Relaxed structures: P4/nmm CaHBr(001) on F-43m GaAs(100)

2 cells of CaHBr(001) on 2 of GaAs(100), with [1-10] along [001]; the film is strained by +4.0% and +4.0% in the plane and −7.6% along its normal. The learned potential PET-MAD placed the film on the substrate, for up to three pairs of terminations. DFT then relaxed up to 6 Å on each side of the interface, with the rest of the substrate held and the rest of the film rigid, and the same atoms of each slab alone.

The interface (16 As, 12 Br, 12 Ca, 16 Ga and 12 H atoms), relaxed in r2SCAN+rVV10:
68
Lattice="3.9949 3.9949 0 -3.9949 3.9949 0 0 0 56" pbc="T T F"
Ga -3.994 3.994 6.939
As -0.006 2.286 7.033
As -0.003 5.702 7.033
Ga 1.994 1.995 8.541
Ga 1.993 5.991 8.54
As -2 3.992 9.988
As 1.999 3.991 9.987
Ga 0 0 11.396
Ga 0 3.995 11.396
As 0 1.998 12.808
As 0 5.992 12.808
Ga -1.997 1.997 14.221
Ga 1.998 1.998 14.221
As -1.998 3.995 15.633
As 1.997 3.995 15.633
Ga 0 0 17.045
Ga 0 3.995 17.045
As 0 1.998 18.458
As 0 5.992 18.458
Ga -1.997 1.997 19.87
Ga 1.998 1.998 19.87
As -1.998 3.995 21.283
As 1.997 3.995 21.283
Ga 0 3.994 22.685
Ga 3.995 3.994 22.698
As -0.001 2.007 24.1
As -0.002 5.982 24.1
Ga 1.996 1.996 25.53
Ga 1.996 5.991 25.529
As -2.289 3.994 27.018
As 2.284 3.994 27.019
Ga -0.003 3.994 27.261
Br -0.005 2.041 29.601
Br -0.005 5.952 29.601
Ca -2.004 3.997 30.775
Ca 1.993 3.997 30.775
H 1.992 1.999 32.029
H -0.006 3.997 32.044
H 3.989 3.997 32.008
H 1.992 5.994 32.029
Ca -0.006 2.004 33.262
Ca -0.006 5.99 33.262
Br -2.004 3.997 34.482
Br 1.991 3.997 34.482
Br -0.005 2.001 36.884
Br -0.005 5.996 36.884
Ca -2.002 3.999 38.09
Ca 1.993 3.999 38.09
H 1.989 2.003 39.324
H -0.003 3.997 39.324
H 3.992 3.997 39.324
H 1.989 5.998 39.324
Ca -0.006 2 40.557
Ca -0.006 5.995 40.557
Br -2.004 3.997 41.763
Br 1.991 3.997 41.763
Br -0.005 2.001 44.165
Br -0.005 5.996 44.165
Ca -2.007 4.002 45.362
Ca 1.988 4.002 45.362
H -0.007 0.009 46.599
H 1.987 2.007 46.599
H -0.007 4.004 46.599
H 1.987 6.002 46.599
Ca -0.009 2.007 47.831
Ca -0.009 6.002 47.831
Br -2.008 4.007 49.113
Br 1.987 4.007 49.113

The strained slab of P4/nmm CaHBr(001) alone (12 Br, 12 Ca and 12 H atoms), relaxed in r2SCAN+rVV10:
36
Lattice="3.9949 3.9949 0 -3.9949 3.9949 0 0 0 33.6" pbc="T T F"
Br -0.008 1.999 7.007
Br -0.01 5.992 7.007
Ca -2.007 4.001 8.293
Ca 1.986 3.999 8.29
H 1.988 2.001 9.524
H -0.011 3.999 9.525
H 3.983 3.999 9.523
H 1.988 5.995 9.524
Ca -0.011 2.001 10.763
Ca -0.01 5.996 10.764
Br -2.006 3.993 11.962
Br 1.989 3.993 11.962
Br -0.008 1.997 14.364
Br -0.008 5.992 14.364
Ca -2.005 3.995 15.57
Ca 1.99 3.995 15.57
H 1.987 1.999 16.804
H -0.006 3.993 16.803
H 3.989 3.993 16.803
H 1.987 5.994 16.804
Ca -0.009 1.996 18.037
Ca -0.009 5.991 18.037
Br -2.006 3.993 19.243
Br 1.989 3.993 19.243
Br -0.008 1.997 21.645
Br -0.008 5.992 21.645
Ca -2.01 3.998 22.842
Ca 1.985 3.998 22.842
H 1.984 2.003 24.079
H -0.01 4 24.079
H 3.985 4 24.079
H 1.984 5.998 24.079
Ca -0.012 2.004 25.311
Ca -0.012 5.999 25.311
Br -2.011 4.003 26.593
Br 1.984 4.003 26.593

The interface (16 As, 12 Br, 12 Ca, 16 Ga and 12 H atoms), relaxed in r2SCAN+rVV10:
68
Lattice="3.9949 3.9949 0 -3.9949 3.9949 0 0 0 60.48" pbc="T T F"
As 0.002 5.972 7.584
Ga -1.498 5.989 9.37
Ga 1.494 5.989 9.376
As -1.999 3.994 10.696
As 1.998 3.991 10.697
Ga 0 0.022 12.129
Ga -0.001 3.974 12.128
As 0 1.998 13.544
As 0 5.992 13.544
Ga -1.997 1.997 14.956
Ga 1.998 1.998 14.956
As -1.998 3.995 16.369
As 1.997 3.995 16.369
Ga 0 0 17.781
Ga 0 3.995 17.781
As 0 1.998 19.194
As 0 5.992 19.194
Ga -1.997 1.997 20.606
Ga 1.998 1.998 20.606
As -1.998 3.995 22.018
As 1.997 3.995 22.018
Ga 0 0 23.431
Ga 0 3.995 23.431
As 0.025 5.993 24.833
As -0.033 1.998 24.855
Ga -1.986 5.994 26.195
Ga 1.969 5.994 26.324
As 2.058 3.927 27.692
As -1.937 4.066 27.692
Ga 0.067 0.482 29.04
Ga 0.067 3.518 29.039
As -0.677 2 30.651
Br -2.093 4.015 33.342
Br 1.901 3.992 33.343
Ca -0.094 2.006 34.593
Ca -0.094 6.001 34.638
H -0.094 4.002 35.849
H 3.901 4.005 35.849
H 1.905 6.001 35.847
H 1.902 2.006 35.851
Ca -2.091 4.004 37.09
Ca 1.904 4.003 37.09
Br -0.094 2.006 38.296
Br -0.094 6.001 38.296
Br -2.09 4.005 40.698
Br 1.905 4.005 40.698
Ca -0.092 2.008 41.904
Ca -0.092 6.003 41.904
H 1.907 2.006 43.138
H -0.096 4.008 43.138
H 3.899 4.008 43.138
H 1.907 6.001 43.138
Ca -2.091 4.004 44.371
Ca 1.904 4.004 44.371
Br -0.094 2.006 45.578
Br -0.094 6.001 45.578
Br -2.09 4.005 47.979
Br 1.905 4.005 47.979
Ca -0.098 2.012 49.176
Ca -0.098 6.007 49.176
H 1.902 2.013 50.413
H -0.098 4.011 50.414
H 3.897 4.011 50.414
H 1.902 6.008 50.413
Ca -2.094 4.012 51.646
Ca 1.901 4.012 51.646
Br -0.098 2.016 52.927
Br -0.098 6.011 52.927
